Relaxed crystal structures

MnGaAl2 (I4/mmm), relaxed in r2SCAN:
{"group": "I4/mmm", "cell": {"a": 3.844, "c": 7.915}, "sites": [["Mn", "2a", 0, 0, 0], ["Ga", "2b", 0, 0, 0.5], ["Al", "4d", 0, 0.5, 0.25]]}

MnGaAl2 (P42/mnm), relaxed in r2SCAN:
{"group": "P4_2/mnm", "cell": {"a": 6.225, "c": 6.714}, "sites": [["Mn", "4f", 0.3578, 0.3578, 0], ["Ga", "4c", 0, 0.5, 0], ["Al", "8j", 0.1636, 0.1636, 0.26]]}

MnAl3 (Cmcm), relaxed in r2SCAN:
{"group": "Cmcm", "cell": {"a": 4.149, "b": 7.442, "c": 7.881}, "sites": [["Mn", "4c", 0, 0.1692, 0.25], ["Al", "4c", 0, 0.4964, 0.25], ["Al", "8f", 0, 0.168, 0.5783]]}

MnAl3 (Pnma), no spin, relaxed in r2SCAN:
{"group": "Pnma", "cell": {"a": 6.301, "b": 7.74, "c": 4.755}, "sites": [["Mn", "4c", 0.8701, 0.25, 0.8788], ["Al", "4c", 0.0188, 0.25, 0.3811], ["Al", "8d", 0.1759, 0.0489, 0.903]]}
